Relaxed structures: Fm-3m Li2O(111) on P-3m1 CaCd2Sb2(0001)

9 cells of Li2O(111) on 4 of CaCd2Sb2(0001), with [01-1] along [11-20]; the film is strained by −3.6% and −3.6% in the plane and +1.9% along its normal. The learned potential PET-MAD placed the film on the substrate, for up to three pairs of terminations. DFT then relaxed up to 6 Å on each side of the interface, with the rest of the substrate held and the rest of the film rigid, and the same atoms of each slab alone.

The interface (12 Ca, 24 Cd, 126 Li, 63 O and 24 Sb atoms), relaxed in r2SCAN+rVV10:
249
Lattice="9.3315 0 0 -4.6658 8.0813 0 0 0 53.76" pbc="T T F"
Cd 2.331 1.348 6.924
Cd 6.997 1.348 6.924
Cd -0.002 5.389 6.924
Cd 4.664 5.389 6.924
Sb -0.002 2.697 7.467
Sb 4.663 2.697 7.467
Sb -2.335 6.738 7.467
Sb 2.33 6.738 7.467
Ca 0.001 0 9.431
Ca 4.666 0 9.431
Ca -2.332 4.041 9.431
Ca 2.333 4.041 9.431
Sb 2.333 1.347 11.202
Sb 6.999 1.347 11.202
Sb 0 5.388 11.202
Sb 4.666 5.388 11.202
Cd 0 2.694 12.216
Cd 4.666 2.694 12.216
Cd -2.333 6.734 12.216
Cd 2.333 6.734 12.216
Cd 2.333 1.347 14.18
Cd 6.999 1.347 14.18
Cd 0 5.388 14.18
Cd 4.666 5.388 14.18
Sb 0 2.694 15.194
Sb 4.666 2.694 15.194
Sb -2.333 6.734 15.194
Sb 2.333 6.734 15.194
Ca 0 0 16.988
Ca 4.666 0 16.988
Ca -2.333 4.041 16.988
Ca 2.333 4.041 16.988
Sb 2.333 1.347 18.781
Sb 6.999 1.347 18.781
Sb 0 5.388 18.781
Sb 4.666 5.388 18.781
Cd 0 2.694 19.795
Cd 4.666 2.694 19.795
Cd -2.333 6.734 19.795
Cd 2.333 6.734 19.795
Cd 2.333 1.347 21.759
Cd 6.999 1.347 21.759
Cd 0 5.388 21.759
Cd 4.666 5.388 21.759
Sb 0.003 2.685 22.745
Sb -2.331 6.731 22.746
Sb 4.668 2.69 22.763
Sb 2.336 6.729 22.771
Ca 4.608 0.015 24.539
Ca -2.329 4.037 24.514
Ca 2.311 3.985 24.545
Ca 0.029 0.011 24.554
Sb -0.007 5.401 26.19
Sb 7.051 1.381 26.494
Sb 4.717 5.401 26.473
Sb 2.189 1.282 26.607
Cd 4.597 2.64 26.729
Cd 2.314 6.716 26.922
Cd -0.057 2.898 27.445
Cd -2.203 6.595 27.436
Li -0.113 5.335 29.144
Li 7.346 2.426 29.36
Li 5.763 5.164 29.357
Li 2.883 0.113 29.457
Li 1.531 2.456 29.461
Li 2.938 5.213 29.467
Li 4.413 7.948 29.467
Li 1.311 8.035 29.462
Li 4.407 2.556 29.602
O -0.219 3.414 29.729
O -1.83 6.202 29.724
O 1.315 6.157 30.094
O 7.527 0.765 30.236
O 5.969 3.457 30.194
O 4.416 6.152 30.233
O 1.324 0.775 30.262
O 4.426 0.786 30.256
O 2.884 3.456 30.258
Li -1.765 4.381 30.532
Li -0.248 1.693 30.748
Li 1.29 4.347 30.724
Li -3.333 7.036 30.745
Li -0.265 7.042 30.723
Li 2.859 7.05 30.825
Li 5.982 1.659 30.92
Li 4.42 4.367 30.921
Li 2.88 1.672 30.983
Li 1.307 6.153 32.143
Li 1.281 0.75 32.181
Li 4.434 0.742 32.206
Li 7.555 0.761 32.181
Li 2.85 3.485 32.206
Li 6.019 3.485 32.16
Li 4.428 6.178 32.18
Li -0.259 3.461 32.26
Li -1.807 6.143 32.262
O -1.779 4.371 32.826
O 1.288 4.358 32.833
O -0.257 7.033 32.833
O -0.247 1.685 32.863
O 2.867 1.666 32.903
O 5.983 1.667 32.886
O 4.426 4.364 32.886
O -3.339 7.04 32.863
O 2.86 7.049 32.872
Li 1.318 2.553 33.542
Li 4.432 2.569 33.536
Li 7.518 2.554 33.544
Li 5.961 5.25 33.544
Li -0.227 5.267 33.54
Li 2.864 5.267 33.532
Li 1.319 7.944 33.532
Li 4.419 7.949 33.54
Li -1.805 7.962 33.543
Li -0.244 1.666 34.876
Li 2.867 1.666 34.876
Li 5.977 1.666 34.876
Li -1.799 4.359 34.876
Li 1.311 4.359 34.876
Li 4.422 4.359 34.876
Li -3.354 7.053 34.876
Li -0.244 7.053 34.876
Li 2.867 7.053 34.876
O 1.311 2.563 35.552
O 4.422 2.563 35.552
O 7.532 2.563 35.552
O -0.244 5.257 35.552
O 2.867 5.257 35.552
O 5.977 5.257 35.552
O -1.799 7.951 35.552
O 1.311 7.951 35.552
O 4.422 7.951 35.552
Li 1.311 0.768 36.228
Li 4.422 0.768 36.228
Li 7.532 0.768 36.228
Li -0.244 3.462 36.228
Li 2.867 3.462 36.228
Li 5.977 3.462 36.228
Li -1.799 6.155 36.228
Li 1.311 6.155 36.228
Li 4.422 6.155 36.228
Li 1.311 2.563 37.562
Li 4.422 2.563 37.562
Li 7.532 2.563 37.562
Li -0.244 5.257 37.562
Li 2.867 5.257 37.562
Li 5.977 5.257 37.562
Li -1.799 7.951 37.562
Li 1.311 7.951 37.562
Li 4.422 7.951 37.562
O 1.311 0.767 38.237
O 4.422 0.767 38.237
O 7.532 0.767 38.237
O -0.244 3.461 38.237
O 2.867 3.461 38.237
O 5.977 3.461 38.237
O -1.799 6.155 38.237
O 1.311 6.155 38.237
O 4.422 6.155 38.237
Li -0.244 1.666 38.914
Li 2.867 1.666 38.914
Li 5.977 1.666 38.914
Li -1.799 4.359 38.914
Li 1.311 4.359 38.914
Li 4.422 4.359 38.914
Li -3.354 7.053 38.914
Li -0.244 7.053 38.914
Li 2.867 7.053 38.914
Li 1.311 0.768 40.247
Li 4.422 0.768 40.247
Li 7.532 0.768 40.247
Li -0.244 3.461 40.247
Li 2.867 3.461 40.247
Li 5.977 3.461 40.247
Li -1.799 6.155 40.247
Li 1.311 6.155 40.247
Li 4.422 6.155 40.247
O -0.244 1.665 40.923
O 2.867 1.665 40.923
O 5.977 1.665 40.923
O -1.799 4.359 40.923
O 1.311 4.359 40.923
O 4.422 4.359 40.923
O -3.354 7.053 40.923
O -0.244 7.053 40.923
O 2.867 7.053 40.923
Li 1.311 2.564 41.599
Li 4.422 2.564 41.599
Li 7.532 2.564 41.599
Li -0.244 5.257 41.599
Li 2.867 5.257 41.599
Li 5.977 5.257 41.599
Li -1.799 7.951 41.599
Li 1.311 7.951 41.599
Li 4.422 7.951 41.599
Li -0.242 1.665 42.913
Li 2.869 1.665 42.913
Li 5.979 1.665 42.913
Li -1.797 4.359 42.913
Li 1.313 4.359 42.913
Li 4.424 4.359 42.913
Li -3.352 7.053 42.913
Li -0.242 7.053 42.913
Li 2.869 7.053 42.913
O 1.314 2.566 43.574
O 4.425 2.566 43.574
O 7.536 2.566 43.574
O -0.241 5.26 43.574
O 2.87 5.26 43.574
O 5.98 5.26 43.574
O -1.796 7.954 43.574
O 1.314 7.954 43.574
O 4.425 7.954 43.574
Li 1.314 0.767 44.251
Li 4.424 0.767 44.251
Li 7.535 0.767 44.251
Li -0.241 3.461 44.251
Li 2.869 3.461 44.251
Li 5.98 3.461 44.251
Li -1.797 6.155 44.251
Li 1.314 6.155 44.251
Li 4.424 6.155 44.251
Li 1.314 2.565 45.576
Li 4.425 2.565 45.576
Li 7.535 2.565 45.576
Li -0.241 5.259 45.576
Li 2.87 5.259 45.576
Li 5.98 5.259 45.576
Li -1.796 7.953 45.576
Li 1.314 7.953 45.576
Li 4.425 7.953 45.576
O 1.314 0.769 46.25
O 4.425 0.769 46.25
O 7.535 0.769 46.25
O -0.241 3.463 46.25
O 2.869 3.463 46.25
O 5.98 3.463 46.25
O -1.797 6.157 46.25
O 1.314 6.157 46.25
O 4.425 6.157 46.25
Li -0.24 1.666 46.907
Li 2.87 1.666 46.907
Li 5.981 1.666 46.907
Li -1.796 4.36 46.907
Li 1.315 4.36 46.907
Li 4.425 4.36 46.907
Li -3.351 7.054 46.907
Li -0.24 7.054 46.907
Li 2.87 7.054 46.907

The strained slab of Fm-3m Li2O(111) alone (126 Li and 63 O atoms), relaxed in r2SCAN+rVV10:
189
Lattice="9.3315 0 0 -4.6658 8.0813 0 0 0 30.72" pbc="T T F"
Li 1.306 2.56 6.658
Li 4.416 2.561 6.658
Li 7.527 2.56 6.658
Li -0.249 5.254 6.658
Li 2.861 5.254 6.658
Li 5.972 5.254 6.658
Li -1.805 7.949 6.658
Li 1.306 7.948 6.658
Li 4.417 7.948 6.659
O 1.306 0.765 7.314
O 4.416 0.765 7.314
O 7.527 0.765 7.314
O -0.25 3.458 7.314
O 2.861 3.458 7.314
O 5.972 3.458 7.314
O -1.805 6.152 7.313
O 1.306 6.152 7.314
O 4.416 6.152 7.314
Li -0.25 1.663 7.994
Li 2.861 1.663 7.993
Li 5.971 1.663 7.993
Li -1.805 4.356 7.992
Li 1.305 4.356 7.993
Li 4.416 4.357 7.993
Li -3.36 7.05 7.992
Li -0.25 7.05 7.991
Li 2.861 7.05 7.993
Li 1.306 0.765 9.325
Li 4.416 0.764 9.325
Li 7.526 0.764 9.326
Li -0.25 3.459 9.326
Li 2.861 3.459 9.326
Li 5.971 3.459 9.326
Li -1.805 6.153 9.325
Li 1.306 6.152 9.326
Li 4.416 6.153 9.326
O -0.25 1.663 10
O 2.861 1.663 10
O 5.971 1.663 10
O -1.805 4.357 10
O 1.305 4.357 10
O 4.416 4.357 10
O -3.361 7.05 10
O -0.25 7.05 10
O 2.86 7.05 10
Li 1.305 2.561 10.675
Li 4.416 2.561 10.675
Li 7.526 2.561 10.675
Li -0.25 5.255 10.675
Li 2.86 5.255 10.675
Li 5.971 5.255 10.675
Li -1.806 7.949 10.676
Li 1.304 7.948 10.675
Li 4.416 7.949 10.675
Li -0.251 1.663 11.999
Li 2.86 1.663 11.999
Li 5.97 1.663 11.999
Li -1.806 4.357 11.999
Li 1.305 4.357 11.999
Li 4.415 4.357 11.999
Li -3.361 7.051 11.999
Li -0.251 7.051 11.999
Li 2.86 7.051 11.999
O 1.305 2.561 12.675
O 4.415 2.561 12.675
O 7.526 2.561 12.675
O -0.251 5.255 12.675
O 2.86 5.255 12.675
O 5.97 5.255 12.675
O -1.806 7.949 12.675
O 1.305 7.949 12.675
O 4.415 7.949 12.675
Li 1.305 0.766 13.351
Li 4.415 0.766 13.351
Li 7.526 0.766 13.351
Li -0.251 3.46 13.351
Li 2.86 3.46 13.351
Li 5.97 3.46 13.351
Li -1.806 6.153 13.351
Li 1.305 6.153 13.351
Li 4.415 6.153 13.351
Li 1.305 2.561 14.685
Li 4.415 2.561 14.685
Li 7.526 2.561 14.685
Li -0.251 5.255 14.685
Li 2.86 5.255 14.685
Li 5.97 5.255 14.685
Li -1.806 7.949 14.685
Li 1.305 7.949 14.685
Li 4.415 7.949 14.685
O 1.305 0.765 15.36
O 4.415 0.765 15.36
O 7.526 0.765 15.36
O -0.251 3.459 15.36
O 2.86 3.459 15.36
O 5.97 3.459 15.36
O -1.806 6.153 15.36
O 1.305 6.153 15.36
O 4.415 6.153 15.36
Li -0.251 1.664 16.037
Li 2.86 1.664 16.037
Li 5.97 1.664 16.037
Li -1.806 4.357 16.037
Li 1.305 4.357 16.037
Li 4.415 4.357 16.037
Li -3.361 7.051 16.037
Li -0.251 7.051 16.037
Li 2.86 7.051 16.037
Li 1.305 0.765 17.37
Li 4.415 0.765 17.37
Li 7.526 0.765 17.37
Li -0.251 3.459 17.37
Li 2.86 3.459 17.37
Li 5.97 3.459 17.37
Li -1.806 6.153 17.37
Li 1.305 6.153 17.37
Li 4.415 6.153 17.37
O -0.251 1.663 18.046
O 2.86 1.663 18.046
O 5.97 1.663 18.046
O -1.806 4.357 18.046
O 1.305 4.357 18.046
O 4.415 4.357 18.046
O -3.361 7.051 18.046
O -0.251 7.051 18.046
O 2.86 7.051 18.046
Li 1.305 2.562 18.722
Li 4.415 2.562 18.722
Li 7.526 2.562 18.722
Li -0.251 5.255 18.722
Li 2.86 5.255 18.722
Li 5.97 5.255 18.722
Li -1.806 7.949 18.722
Li 1.305 7.949 18.722
Li 4.415 7.949 18.722
Li -0.249 1.663 20.037
Li 2.862 1.663 20.037
Li 5.972 1.663 20.037
Li -1.804 4.357 20.037
Li 1.307 4.357 20.037
Li 4.417 4.357 20.037
Li -3.359 7.051 20.037
Li -0.249 7.051 20.037
Li 2.862 7.051 20.037
O 1.308 2.564 20.697
O 4.418 2.564 20.697
O 7.529 2.564 20.697
O -0.248 5.258 20.697
O 2.863 5.258 20.697
O 5.974 5.258 20.697
O -1.803 7.951 20.697
O 1.308 7.951 20.697
O 4.418 7.951 20.697
Li 1.307 0.765 21.374
Li 4.418 0.765 21.374
Li 7.528 0.765 21.374
Li -0.248 3.459 21.374
Li 2.862 3.459 21.374
Li 5.973 3.459 21.374
Li -1.803 6.153 21.374
Li 1.307 6.153 21.374
Li 4.418 6.153 21.374
Li 1.308 2.563 22.699
Li 4.418 2.563 22.699
Li 7.529 2.563 22.699
Li -0.248 5.257 22.699
Li 2.863 5.257 22.699
Li 5.973 5.257 22.699
Li -1.803 7.951 22.699
Li 1.308 7.951 22.699
Li 4.418 7.951 22.699
O 1.307 0.767 23.373
O 4.418 0.767 23.373
O 7.528 0.767 23.373
O -0.248 3.461 23.373
O 2.862 3.461 23.373
O 5.973 3.461 23.373
O -1.803 6.155 23.373
O 1.307 6.155 23.373
O 4.418 6.155 23.373
Li -0.247 1.664 24.031
Li 2.863 1.664 24.031
Li 5.974 1.664 24.031
Li -1.802 4.358 24.031
Li 1.308 4.358 24.031
Li 4.418 4.358 24.031
Li -3.358 7.052 24.031
Li -0.247 7.052 24.031
Li 2.863 7.052 24.031
